Relaxed surfaces of GaAlO3 (Pna21)

Miller indices refer to the conventional cell with roughly a = 5.0 Å, b = 8.6 Å, c = 9.3 Å. A slab's termination, or an adsorbate's site, needn't be the most stable one. Unless it was free, the lattice is the bulk crystal's, which may come from another functional.

A (010) slab (8 Al, 8 Ga and 24 O atoms), relaxed in RPBE with the first 20 atoms held:
40
Lattice="5.0347 0 0 0 9.3657 0 0 0 22.7931" pbc="T T F"
O 2.524 1.342 9.886
O 2.391 5.788 9.865
O 4.226 8.153 9.916
O 0.714 3.704 9.966
Al 4.097 4.742 9.971
Al 0.844 1.898 10.05
Ga 0.942 7.369 10.114
Ga 3.375 0.008 11.117
O 3.315 3.783 11.335
O 0.05 5.919 11.31
O 4.985 1.236 11.483
O 1.72 8.466 11.458
Ga 1.66 4.69 11.676
Ga 4.092 2.686 12.679
Al 4.19 6.581 12.743
Al 0.937 0.059 12.822
O 4.321 8.386 12.827
O 2.643 1.105 12.928
O 0.808 3.47 12.877
O 2.511 6.025 12.907
O 4.591 8.423 6.784
O 2.317 1.193 6.984
Ga 0.937 0.104 7.413
Ga 3.658 7.746 8.173
Al 3.225 1.943 8.276
O 2.982 3.741 8.392
O 1.823 8.017 8.445
O 4.957 1.457 8.556
O 5.012 5.727 8.609
Al 1.523 4.751 8.718
Al 3.512 0.068 14.075
O 0.023 1.044 14.184
O 0.078 6.14 14.237
O 3.212 3.334 14.348
O 2.053 8.423 14.401
Al 1.81 6.626 14.517
Ga 1.376 3.063 14.62
Ga 4.097 4.787 15.38
O 2.718 5.876 15.809
O 0.444 3.74 16.009

A (010) slab with H added as an adsorbate (8 Al, 8 Ga, 1 H and 24 O atoms, net moment 0.8 μB), relaxed in RPBE with the first 23 atoms held:
41
Lattice="5.0347 0 0 0 9.3657 0 0 0 22.7931" pbc="T T F"
O 4.591 8.423 5.534
O 2.317 1.193 5.734
Ga 0.937 0.104 6.163
Ga 3.658 7.746 6.923
Al 3.225 1.943 7.026
O 2.982 3.741 7.142
O 1.823 8.017 7.195
O 4.957 1.457 7.306
O 5.012 5.727 7.359
Al 1.523 4.751 7.468
O 2.524 1.342 8.636
O 2.391 5.788 8.615
O 0.714 3.704 8.716
Al 4.097 4.742 8.721
O 4.226 8.153 8.666
Al 0.844 1.898 8.8
Ga 0.942 7.369 8.864
Ga 3.375 0.008 9.867
O 3.315 3.783 10.085
O 0.05 5.919 10.06
O 4.985 1.236 10.233
O 1.72 8.466 10.208
Ga 1.66 4.69 10.426
Ga 4.067 2.683 11.472
Al 4.228 6.558 11.497
O 4.372 8.352 11.522
Al 0.947 0.105 11.577
O 2.593 1.119 11.572
O 0.74 3.568 11.736
O 2.554 6.004 11.707
Al 3.477 0.054 12.745
O 4.987 1.021 12.921
O 3.29 3.382 13.121
O 0.04 6.213 13.05
O 2.037 8.436 13.122
Al 1.79 6.654 13.243
Ga 1.416 2.781 13.415
Ga 4.037 4.856 14.045
O 2.568 5.823 14.6
O 0.496 3.985 14.866
H 1.214 4.658 15.049

A (010) slab (8 Al, 8 Ga and 24 O atoms), relaxed in RPBE with the first 23 atoms held:
40
Lattice="5.0347 0 0 0 9.3657 0 0 0 22.7931" pbc="T T F"
O 4.591 8.423 5.534
O 2.317 1.193 5.734
Ga 0.937 0.104 6.163
Ga 3.658 7.746 6.923
Al 3.225 1.943 7.026
O 2.982 3.741 7.142
O 1.823 8.017 7.195
O 4.957 1.457 7.306
O 5.012 5.727 7.359
Al 1.523 4.751 7.468
O 2.524 1.342 8.636
O 2.391 5.788 8.615
O 0.714 3.704 8.716
Al 4.097 4.742 8.721
O 4.226 8.153 8.666
Al 0.844 1.898 8.8
Ga 0.942 7.369 8.864
Ga 3.375 0.008 9.867
O 3.315 3.783 10.085
O 0.05 5.919 10.06
O 4.985 1.236 10.233
O 1.72 8.466 10.208
Ga 1.66 4.69 10.426
Ga 3.985 2.637 11.473
Al 0.98 0.088 11.605
O 2.629 1.089 11.573
Al 4.271 6.512 11.553
O 4.424 8.322 11.573
O 0.657 3.561 11.662
O 2.579 5.984 11.708
Al 3.536 0.035 12.752
O 5.032 1.068 12.914
O 3.12 3.293 13.139
O 0.118 6.121 13.06
O 2.065 8.447 13.121
Al 1.84 6.633 13.279
Ga 1.278 3.086 13.373
Ga 4.052 4.767 14.183
O 2.723 5.908 14.602
O 0.375 3.706 14.806

A (010) slab (16 Al, 16 Ga and 48 O atoms), relaxed in r2SCAN:
80
Lattice="4.9276 0 0 0 9.1671 0 0 0 31.1166" pbc="T T F"
O 4.596 8.147 6.741
O 2.272 1.174 6.908
Ga 0.998 0.022 7.334
Ga 3.76 7.428 8.135
Al 3.153 1.896 8.185
O 4.84 1.376 8.417
O 2.876 3.685 8.396
O 1.941 7.761 8.359
O 4.849 5.664 8.575
Al 1.417 4.632 8.743
O 2.427 1.278 9.749
O 4.339 8.065 9.793
Al 0.758 1.806 9.897
O 0.53 3.568 9.87
Al 3.906 4.64 9.882
O 2.31 5.652 9.927
Ga 1.076 7.188 9.997
Ga 3.346 0.038 10.942
O 3.151 3.674 11.242
O 0.029 5.772 11.233
O 1.767 8.276 11.335
O 4.873 1.203 11.363
Ga 1.586 4.621 11.695
Ga 3.947 2.612 12.552
Al 4.095 6.453 12.624
Al 0.94 0.068 12.663
O 4.252 8.222 12.685
O 2.582 1.11 12.791
O 0.725 3.399 12.776
O 2.438 5.912 12.819
O 0.12 1.105 14.041
Al 3.402 0.066 14.144
O 3.207 3.411 14.106
O 4.898 5.896 14.101
O 1.77 8.23 14.148
Ga 1.499 2.61 14.305
Al 1.616 6.463 14.279
Ga 4.061 4.586 15.284
O 2.422 1.211 15.453
O 4.173 8.276 15.483
O 0.755 3.693 15.633
O 2.506 5.794 15.663
Ga 0.867 0.003 15.832
Al 3.312 1.879 16.838
Ga 3.429 7.193 16.811
O 0.03 1.313 17.015
O 3.158 3.646 16.969
Al 1.526 4.65 16.973
O 1.72 7.994 17.011
O 4.808 5.688 17.076
O 2.49 1.328 18.297
O 2.346 5.694 18.326
O 4.203 7.982 18.341
O 0.675 3.638 18.431
Al 0.833 1.869 18.492
Al 3.987 4.652 18.453
Ga 0.98 7.196 18.565
Ga 3.342 0.037 19.421
O 3.161 3.693 19.782
O 0.055 5.786 19.754
O 4.898 1.189 19.884
O 1.776 8.258 19.875
Ga 1.582 4.621 20.175
Ga 3.851 2.604 21.12
Al 1.021 0.057 21.235
O 2.618 1.069 21.19
Al 4.169 6.389 21.22
O 4.398 8.152 21.246
O 0.589 3.482 21.324
O 2.501 5.862 21.368
Al 3.511 0.049 22.374
O 0.079 1.081 22.541
O 0.088 5.96 22.7
O 2.052 8.269 22.721
O 2.987 3.177 22.758
Al 1.775 6.479 22.931
Ga 1.168 2.844 22.982
Ga 3.93 4.605 23.783
O 2.656 5.758 24.208
O 0.332 3.564 24.375

A (112) slab (32 Al, 32 Ga and 96 O atoms), relaxed in r2SCAN with the first 62 atoms held:
160
Lattice="9.8241 0 0 -4.8809 12.5191 0 0 0 27.0179" pbc="T T F"
O 5.241 5.897 11.248
O -0.407 12.425 11.305
O 0.407 6.094 11.382
Al -1.949 8.201 11.378
Ga 0.191 10.661 11.456
Al 4.419 4.198 11.585
Ga 2.763 0.56 11.745
O 6.199 8.626 11.728
Ga 5.574 10.475 11.656
O 8.611 2.332 11.764
O 1.355 8.824 11.822
O 3.675 2.423 11.974
Ga 2.118 6.58 12.003
O 2.09 11.322 12.145
O 2.881 4.895 12.232
O 7.689 4.936 12.188
Al 5.232 7.305 12.341
Al -0.351 0.951 12.443
O -2.815 11.436 12.368
Ga 1.778 3.4 12.533
Al 2.934 9.587 12.52
Ga 7.162 3.214 12.733
O 1.306 1.471 12.837
O 6.063 1.532 12.772
O 3.575 7.735 12.832
Ga -0.615 5.719 12.928
O -1.182 7.674 12.898
O -0.336 10.242 13.213
O 4.472 10.283 13.169
O 5.262 3.949 13.343
Al 6.829 0.055 13.406
O 0.343 4.18 13.44
Al 0.429 8.637 13.542
Al 4.452 2.245 13.685
O 8.506 0.434 13.805
O 6.094 6.728 13.769
O 1.206 6.943 13.844
Ga -1.857 11.037 13.941
O 3.526 0.543 13.996
O 2.112 9.374 14.24
O 2.769 2.994 14.369
O -2.879 9.522 14.427
O 7.76 3.191 14.503
Al 5.404 5.297 14.5
Ga -2.281 7.758 14.577
Al 1.947 1.294 14.707
O 3.728 5.722 14.85
Ga 3.103 7.572 14.778
O -1.117 5.921 14.944
Ga 5.235 10.176 14.866
O 1.259 11.948 14.886
Ga -0.354 3.677 15.124
O -3.677 12.039 15.095
O 5.217 2.033 15.31
O -0.382 8.419 15.266
O 0.409 1.992 15.354
Al 2.761 4.402 15.463
O 4.538 8.533 15.49
Al 0.462 6.684 15.642
Al 2.12 10.567 15.565
Ga 9.131 0.497 15.655
Ga 4.69 0.31 15.855
O -0.355 3.161 6.71
O 0.227 9.606 7.133
O 1.472 12.451 7.395
Al 0.65 2.013 7.527
O -1.481 6.288 7.594
Al -0.536 8.181 7.644
O 1.244 0.339 7.679
Ga -1.365 4.294 7.666
O 6.953 2.954 7.924
O 2.264 2.608 8.036
Al 0.617 11.068 7.994
O -2.159 8.704 8.136
O 2.952 8.919 8.21
Ga 7.354 1.081 8.307
O 1.025 5.009 8.523
O -1.122 11.586 8.451
Ga 3.014 0.847 8.553
Al 6.935 7.081 8.552
O 3.856 11.577 8.834
Ga 5.429 3.495 8.853
O 6.084 5.371 8.867
O 5.306 7.787 8.858
Ga 4.424 9.626 8.936
O -0.495 1.7 8.986
O 0.343 7.728 9.076
Al -2.062 10.217 9.099
O 4.609 1.82 9.156
Al 2.126 3.895 9.218
Al -4.435 12.416 9.32
Ga 4.324 6.376 9.541
O 3.795 4.446 9.608
Ga 0 6.007 9.608
Ga 1.871 8.643 9.638
O -3.754 10.568 9.569
O -1.321 4.394 9.665
O 1.277 10.587 9.735
O 1.974 0.62 10.093
O 7.044 0.691 10.12
O -2.115 6.843 10.236
Al -0.487 2.929 10.29
O 2.781 7.04 10.287
Al 2.891 11.537 10.397
Al 6.985 5.166 10.552
O -1.269 9.638 10.606
O 1.197 3.322 10.668
Ga 5.476 1.359 10.801
O 5.98 3.474 10.798
O 3.731 9.828 10.814
O 4.618 12.264 11.149
O -1.288 11.143 15.947
Ga 6.745 2.822 16.037
O 1.104 4.825 15.987
O 6.18 4.873 15.983
O 3.77 11.098 15.978
O 2.022 7.371 16.316
O -2.852 7.367 16.4
O 2.821 1.043 16.495
O 7.655 1.21 16.474
Al -0.457 9.661 16.513
Al -2.018 5.738 16.623
O -1.404 3.95 16.815
O 1.178 10.132 16.93
Al -2.997 12.002 16.921
O 3.576 3.851 16.974
Ga 5.362 8.019 17.175
O -3.828 10.314 17.212
O -0.425 6.427 17.358
O 5.353 0.249 17.629
O 0.239 0.279 17.635
Ga 5.12 4.752 17.585
Al 4.272 10.724 17.72
Al 3.029 2.331 17.764
O 4.454 6.456 17.845
O 6.104 3.172 17.92
O 1.375 2.837 17.974
Ga 0.744 4.676 18.02
O 3.94 8.991 18.023
Ga 7.094 0.564 18.117
Ga 2.778 7.438 18.069
O -0.933 9.03 18.062
Al -0.046 1.951 18.473
Al 7.737 3.647 18.548
O 7.037 5.435 18.494
Ga -2.506 9.791 18.566
O 2.914 11.42 18.631
O -2.234 11.606 18.593
O 1.625 6.075 18.818
Al 0.213 7.334 18.895
Ga 1.378 10.299 18.864
O 8.08 1.821 19.018
O 6.382 8.286 19.048
O 1.532 8.507 19.126
Ga 4.199 0.011 19.15
O 3.611 1.695 19.245
O -0.451 3.816 19.185
Al -2.44 6.915 19.339
O 0.349 11.296 19.949
O -0.974 7.057 20.108

A (001) slab (16 Al, 16 Ga and 48 O atoms), relaxed in r2SCAN with the first 40 atoms held:
80
Lattice="4.9276 0 0 0 8.499 0 0 0 31.5127" pbc="T T F"
Al 3.304 1.311 11.554
Al 0.841 2.938 11.554
O 0.029 1.472 12.103
O 2.492 2.778 12.103
O 4.88 4.339 12.203
O 2.416 8.41 12.203
O 2.583 5.746 12.312
O 0.12 7.002 12.312
Al 0.919 5.641 13.347
Al 3.383 7.108 13.347
Ga 0.85 0.273 13.408
Ga 3.314 3.977 13.408
O 1.69 4.31 14.298
O 4.153 8.439 14.298
O 4.22 5.647 14.361
O 1.756 7.101 14.361
O 1.685 1.448 14.597
O 4.149 2.802 14.597
Ga 3.398 1.26 15.376
Ga 0.934 2.99 15.376
Al 4.087 5.561 16.137
Al 1.623 7.188 16.137
O 2.435 5.721 16.686
O 4.899 7.027 16.686
O 2.511 0.089 16.786
O 0.048 4.16 16.786
O 4.808 1.497 16.896
O 2.344 2.753 16.896
Al 1.545 1.391 17.93
Al 4.009 2.858 17.93
Ga 1.614 4.522 17.992
Ga 4.077 8.226 17.992
O 0.774 0.06 18.882
O 3.172 1.398 18.945
O 0.708 2.852 18.945
O 3.238 4.189 18.882
O 0.779 5.697 19.181
O 3.243 7.051 19.181
Ga 3.993 5.509 19.959
Ga 1.53 7.239 19.959
O 2.202 5.756 7.544
O 4.666 6.993 7.544
O 2.405 0.118 7.603
O 4.868 4.132 7.603
O 4.869 1.413 7.864
O 2.405 2.837 7.864
Al 3.867 5.495 7.906
Al 1.404 7.254 7.906
Al 1.582 1.421 8.612
Al 4.045 2.829 8.612
Ga 1.508 4.312 8.64
Ga 3.972 8.437 8.64
O 3.326 4.427 9.528
O 0.862 8.321 9.528
O 3.151 1.405 9.818
O 0.688 2.845 9.818
O 0.816 5.664 9.966
O 3.28 7.085 9.966
Ga 4.051 5.563 10.801
Ga 1.587 7.185 10.801
Al 3.325 1.321 20.713
Al 0.861 2.928 20.713
O 0.018 1.501 21.409
O 2.482 2.748 21.409
O 4.898 4.302 21.379
O 2.535 5.702 21.42
O 0.072 7.047 21.42
O 2.434 8.447 21.379
Ga 0.823 0.057 22.547
Ga 3.287 4.192 22.547
Al 0.827 5.736 22.594
Al 3.291 7.012 22.594
O 4.16 5.634 23.424
O 1.696 7.115 23.424
O 1.661 4.391 23.54
O 4.125 8.358 23.54
Ga 3.224 1.227 24.127
O 1.435 1.341 24.056
O 3.899 2.908 24.056
Ga 0.76 3.023 24.127

A (010) slab (24 Al, 24 Ga and 72 O atoms), relaxed in r2SCAN with the first 46 atoms held:
120
Lattice="4.9276 0 0 0 9.1671 0 0 0 39.6156" pbc="T T F"
Ga 4.077 4.586 15.286
O 2.416 1.208 15.469
O 4.153 8.28 15.498
O 0.774 3.696 15.618
O 2.511 5.791 15.648
Ga 0.85 0.003 15.831
Ga 3.398 7.202 16.818
Al 3.304 1.857 16.87
Al 1.545 4.647 16.95
O 0.029 1.308 17.03
O 3.172 3.633 16.956
O 1.685 7.981 17.006
O 4.808 5.682 17.055
O 2.492 1.308 18.336
O 2.344 5.682 18.311
O 0.708 3.633 18.41
Al 4.009 4.647 18.416
O 4.149 7.981 18.36
Al 0.841 1.857 18.497
Ga 0.934 7.202 18.548
Ga 3.314 0.003 19.535
O 3.238 3.696 19.748
O 0.048 5.791 19.718
O 4.88 1.208 19.897
O 1.69 8.28 19.868
Ga 1.614 4.586 20.08
Ga 3.993 2.619 21.068
Al 4.087 6.441 21.119
Al 0.919 0.064 21.199
O 4.22 8.216 21.206
O 2.583 1.099 21.304
O 0.779 3.397 21.255
O 2.435 5.891 21.279
O 0.12 1.099 22.561
O 3.243 3.397 22.61
O 4.899 5.891 22.586
Al 3.383 0.064 22.666
Al 1.623 6.441 22.746
O 1.756 8.216 22.659
Ga 1.53 2.619 22.798
Ga 4.077 4.586 23.785
O 2.416 1.208 23.968
O 4.153 8.28 23.997
O 0.774 3.696 24.117
O 2.511 5.791 24.147
Ga 0.85 0.003 24.33
O 4.594 8.147 6.745
O 2.269 1.175 6.912
Ga 0.995 0.022 7.337
Ga 3.76 7.425 8.138
Al 3.151 1.896 8.189
O 4.837 1.374 8.421
O 2.877 3.686 8.395
O 1.941 7.763 8.362
O 4.849 5.665 8.574
Al 1.417 4.632 8.741
O 2.425 1.279 9.754
O 4.339 8.064 9.796
Al 0.756 1.806 9.901
O 0.53 3.569 9.868
Al 3.908 4.64 9.88
O 2.311 5.652 9.925
Ga 1.077 7.188 9.999
Ga 3.345 0.035 10.943
O 3.154 3.674 11.239
O 0.032 5.774 11.23
O 1.763 8.28 11.337
O 4.867 1.204 11.367
Ga 1.588 4.619 11.694
Ga 3.951 2.617 12.552
Al 4.096 6.455 12.621
Al 0.936 0.069 12.669
O 4.245 8.225 12.687
O 2.573 1.117 12.806
O 0.732 3.393 12.772
O 2.439 5.915 12.81
O 0.117 1.099 14.051
O 3.217 3.416 14.102
O 4.901 5.899 14.095
O 1.763 8.229 14.149
Al 3.394 0.069 14.152
Ga 1.514 2.602 14.3
Al 1.618 6.462 14.27
Al 3.31 1.878 25.345
Ga 3.413 7.186 25.315
O 0.027 1.315 25.521
O 3.164 3.645 25.467
Al 1.534 4.652 25.463
O 1.711 7.999 25.514
O 4.811 5.682 25.564
O 2.489 1.331 26.806
O 2.355 5.701 26.81
O 4.196 7.977 26.843
O 0.682 3.641 26.929
Al 3.992 4.653 26.946
Al 0.832 1.871 26.995
Ga 0.977 7.201 27.063
Ga 3.34 0.035 27.922
O 0.06 5.787 28.248
O 3.164 3.697 28.278
O 4.896 1.19 28.385
O 1.773 8.258 28.376
Ga 1.583 4.619 28.673
Ga 3.851 2.604 29.616
Al 1.02 0.057 29.735
O 2.617 1.069 29.691
Al 4.172 6.389 29.715
O 4.397 8.152 29.747
O 0.589 3.481 29.82
O 2.502 5.863 29.862
Al 3.511 0.049 30.875
O 0.079 1.081 31.041
O 0.09 5.958 31.194
O 2.051 8.27 31.22
O 2.987 3.18 31.253
Al 1.777 6.479 31.427
Ga 1.168 2.841 31.477
Ga 3.932 4.605 32.278
O 2.659 5.759 32.704
O 0.334 3.563 32.871

A (112) slab (48 Al, 48 Ga and 144 O atoms), relaxed in r2SCAN with the first 80 atoms held:
240
Lattice="9.8241 0 0 -4.8809 12.5191 0 0 0 33.261" pbc="T T F"
Al 0.429 8.637 13.542
Al 4.452 2.245 13.685
O 8.506 0.434 13.805
O 6.094 6.728 13.769
O 1.206 6.943 13.844
Ga -1.857 11.037 13.941
O 3.526 0.543 13.996
O 2.112 9.374 14.24
O 2.769 2.994 14.369
O -2.879 9.522 14.427
O 7.76 3.191 14.503
Al 5.404 5.297 14.5
Ga -2.281 7.758 14.577
Al 1.947 1.294 14.707
O 3.728 5.722 14.85
Ga 3.103 7.572 14.778
O -1.117 5.921 14.944
Ga 5.235 10.176 14.866
O 1.259 11.948 14.886
Ga -0.354 3.677 15.124
O -3.677 12.039 15.095
O 5.217 2.033 15.31
O -0.382 8.419 15.266
O 0.409 1.992 15.354
Al 2.761 4.402 15.463
O 4.538 8.533 15.49
Al 0.462 6.684 15.642
Al 2.12 10.567 15.565
Ga 9.131 0.497 15.655
Ga 4.69 0.31 15.855
O -1.289 11.148 15.893
Ga 6.738 2.816 16.05
O 1.103 4.832 15.953
O 6.17 4.771 16.019
O 3.777 11.087 15.959
O -2.808 7.339 16.335
O 2 7.38 16.291
O 2.791 1.045 16.464
Al -0.523 9.671 16.528
O 7.695 1.277 16.561
Al -2.043 5.734 16.664
Al -2.9 11.861 16.806
O 3.622 3.824 16.89
O 1.153 10.05 16.926
O -1.266 4.04 16.966
Ga 5.495 8.134 17.062
O -3.826 10.158 17.117
O -0.36 6.471 17.361
O 0.297 0.09 17.491
O 4.474 6.619 17.548
O 5.288 0.288 17.625
Al 2.932 2.394 17.621
Ga 5.071 4.855 17.699
Al 4.419 10.91 17.828
Ga 0.631 4.669 17.899
O 1.256 2.819 17.971
Ga 2.763 7.273 17.988
O -1.213 9.045 18.007
O 6.236 3.017 18.065
Ga 6.999 0.773 18.246
O 3.675 9.136 18.217
O 6.971 5.516 18.388
O -2.135 11.649 18.431
O 2.881 11.608 18.475
Al 0.289 1.498 18.585
O 2.066 5.63 18.612
Al -0.351 7.663 18.686
Al 7.814 3.781 18.764
Ga 1.778 10.112 18.776
O 6.063 8.245 19.015
Ga -2.662 9.926 18.976
O 3.698 1.868 19.141
O 8.456 1.929 19.075
O 1.306 8.184 19.08
Ga -0.615 12.432 19.171
O -0.472 4.477 19.412
O 4.545 4.436 19.456
Al 6.829 6.768 19.649
O 5.262 10.661 19.586
O 0.343 10.893 19.683
O -0.385 3.183 6.709
O 0.206 9.572 7.138
O 1.449 12.449 7.376
Al 0.619 2.033 7.522
O -1.517 6.309 7.567
Al -0.586 8.142 7.622
O 1.223 0.36 7.662
Ga -1.378 4.323 7.675
O 6.918 2.978 7.926
O 2.232 2.629 8.029
Al 0.584 11.066 7.952
O -2.195 8.708 8.11
O 2.994 8.948 8.091
Ga 7.275 1.113 8.306
O -1.143 11.598 8.409
Ga 2.99 0.869 8.543
O 0.971 5.028 8.539
Al 6.91 7.087 8.556
O 3.834 11.58 8.824
Ga 5.402 3.518 8.875
O 6.073 5.403 8.885
O 5.292 7.809 8.881
Ga 4.431 9.637 8.91
O -0.523 1.704 8.983
Al -2.088 10.231 9.045
O 4.585 1.825 9.142
O 0.314 7.713 9.058
Al 2.105 3.925 9.202
Al -4.462 12.431 9.29
Ga 1.877 8.615 9.454
O -3.77 10.588 9.531
O 3.774 4.48 9.577
Ga 4.327 6.388 9.571
O -1.346 4.4 9.675
Ga -0.036 6.01 9.668
O 1.281 10.542 9.688
O 1.946 0.62 10.082
O 6.98 0.689 10.116
O -2.098 6.852 10.236
O 2.754 7.082 10.241
Al -0.509 2.93 10.283
Al 2.864 11.545 10.371
O -1.273 9.648 10.538
O 1.181 3.319 10.646
Al 6.959 5.178 10.579
Ga 5.391 1.353 10.819
O 5.957 3.513 10.781
O 3.72 9.833 10.8
O 4.599 12.263 11.137
O 5.229 5.943 11.282
Al -1.944 8.25 11.349
O -0.461 12.372 11.293
O 0.407 6.059 11.434
Ga 0.202 10.591 11.365
Al 4.403 4.219 11.621
Ga 5.505 10.49 11.625
Ga 2.708 0.5 11.744
O 6.191 8.644 11.688
O 8.631 2.329 11.778
O 3.728 2.431 11.933
O 1.335 8.777 11.868
Ga 2.094 6.673 11.98
O 2.063 11.319 12.112
O 2.863 4.928 12.196
O 7.673 4.915 12.207
Al -0.334 0.927 12.441
Al 5.24 7.36 12.379
O -2.857 11.395 12.38
Ga 1.752 3.422 12.483
Al 2.91 9.586 12.502
Ga 7.198 3.176 12.745
O 1.319 1.477 12.843
O 6.065 1.537 12.758
O 3.574 7.732 12.833
O -1.207 7.674 12.885
Ga -0.631 5.723 12.954
O -0.358 10.235 13.172
O 4.451 10.274 13.196
O 5.27 3.954 13.327
Al 6.828 0.038 13.385
O 0.333 4.172 13.441
Al 5.296 2.808 19.774
Al 4.457 8.959 19.93
O 1.154 0.936 20.009
O -1.305 7.118 20.04
O 6.103 1.123 20.112
Ga 3.045 5.237 20.208
O 3.51 7.238 20.275
O 6.993 3.555 20.477
O 2.011 3.724 20.707
O 2.787 9.701 20.656
O -2.056 9.852 20.7
Al -4.463 12.034 20.7
Ga 2.587 1.942 20.863
Ga 7.948 1.743 21.034
Al 1.967 8.026 20.999
Ga 0.286 4.29 21.098
O 6.115 6.143 21.102
O 3.748 0.128 21.179
O 3.699 12.403 21.156
Ga -0.363 10.391 21.359
O 4.504 2.583 21.506
O 1.14 6.289 21.454
O 0.436 8.741 21.636
O 5.2 8.742 21.559
O -0.355 2.623 21.716
Al 6.987 4.772 21.753
Ga -0.622 7.2 21.848
Al 2.743 11.071 21.801
Al 5.342 0.847 21.953
Ga 4.665 7.005 22.111
O -1.169 5.236 22.192
O 3.6 5.319 22.177
Ga -3.069 9.506 22.244
O -3.659 11.587 22.186
O 1.087 11.52 22.278
O 6.892 1.555 22.591
O 2.035 1.548 22.67
Al 4.432 3.838 22.745
O -2.133 7.883 22.671
O 2.829 7.748 22.792
Al -2.036 12.425 22.852
O -1.428 10.643 23.031
O 6.07 4.318 23.139
Al 1.84 6.217 23.241
O 3.564 10.541 23.292
Ga 0.415 2.164 23.44
O 1.046 4.501 23.481
O 4.435 0.598 23.618
Ga 5.135 11.444 23.807
Al -0.688 4.868 23.939
O 5.363 6.937 23.87
O 0.247 6.997 23.942
O 9.33 0.615 24.113
Al 3.044 9.018 24.08
O -3.722 9.851 24.12
Ga 7.657 1.6 24.335
O -1.008 3.144 24.255
O 3.96 3.21 24.299
Ga -2.707 7.249 24.313
O 1.392 9.53 24.302
Ga 0.745 11.36 24.309
Al -0.049 8.643 24.75
O -2.807 12.113 24.73
Ga 2.379 3.96 24.806
Al -2.106 10.325 24.768
O -2.026 5.586 24.851
O 2.664 5.774 24.857
O 6.489 0.254 25.086
Al 5.079 1.524 25.142
Ga 6.264 4.472 25.081
O -1.762 8.513 25.244
O 1.44 2.451 25.286
O 6.41 2.684 25.366
Ga 4.226 6.69 25.411
O -0.483 10.51 25.426
O 3.648 8.372 25.545
Al 2.432 1.072 25.577
O 5.245 5.444 26.195
O 3.892 1.232 26.353

A (010) slab (16 Al, 16 Ga and 48 O atoms), relaxed in r2SCAN+rVV10:
80
Lattice="4.9221 0 0 0 9.1419 0 0 0 31.0968" pbc="T T F"
O 4.587 8.127 6.749
O 2.274 1.171 6.915
Ga 0.997 0.021 7.342
Ga 3.755 7.407 8.143
Al 3.156 1.89 8.191
O 4.842 1.374 8.424
O 2.881 3.679 8.4
O 1.937 7.74 8.366
O 4.846 5.653 8.578
Al 1.42 4.623 8.741
O 2.431 1.274 9.756
O 4.334 8.047 9.798
Al 0.764 1.801 9.904
O 0.538 3.563 9.877
Al 3.906 4.629 9.885
O 2.31 5.64 9.931
Ga 1.073 7.168 10.002
Ga 3.342 0.037 10.949
O 3.15 3.658 11.238
O 0.027 5.758 11.229
O 1.765 8.248 11.339
O 4.872 1.2 11.367
Ga 1.584 4.605 11.687
Ga 3.945 2.605 12.551
Al 4.086 6.433 12.619
Al 0.938 0.07 12.66
O 4.243 8.201 12.681
O 2.577 1.11 12.785
O 0.724 3.393 12.773
O 2.431 5.893 12.813
O 0.117 1.105 14.038
Al 3.396 0.066 14.138
O 3.203 3.405 14.099
O 4.887 5.879 14.096
O 1.764 8.208 14.141
Ga 1.498 2.602 14.298
Al 1.61 6.443 14.272
Ga 4.057 4.573 15.278
O 2.422 1.207 15.441
O 4.168 8.249 15.471
O 0.754 3.678 15.626
O 2.5 5.777 15.656
Ga 0.865 0.002 15.819
Al 3.312 1.872 16.824
Ga 3.424 7.173 16.799
O 0.035 1.308 17.001
O 3.158 3.637 16.955
Al 1.526 4.637 16.959
O 1.719 7.976 16.998
O 4.805 5.676 17.059
O 2.491 1.322 18.284
O 2.345 5.681 18.312
O 4.198 7.964 18.324
O 0.679 3.63 18.416
Al 3.984 4.641 18.437
Al 0.836 1.862 18.478
Ga 0.977 7.176 18.546
Ga 3.338 0.034 19.41
O 0.05 5.771 19.729
O 3.157 3.678 19.757
O 4.895 1.187 19.868
O 1.772 8.229 19.859
Ga 1.58 4.608 20.147
Ga 3.849 2.597 21.095
Al 1.016 0.058 21.212
O 2.612 1.069 21.165
Al 4.158 6.372 21.193
O 4.384 8.133 21.219
O 0.588 3.476 21.298
O 2.491 5.845 21.341
Al 3.502 0.052 22.356
O 0.076 1.082 22.519
O 2.985 3.169 22.731
O 0.08 5.944 22.673
O 2.041 8.25 22.697
Al 1.767 6.461 22.905
Ga 1.167 2.836 22.954
Ga 3.925 4.592 23.755
O 2.648 5.742 24.182
O 0.335 3.556 24.348
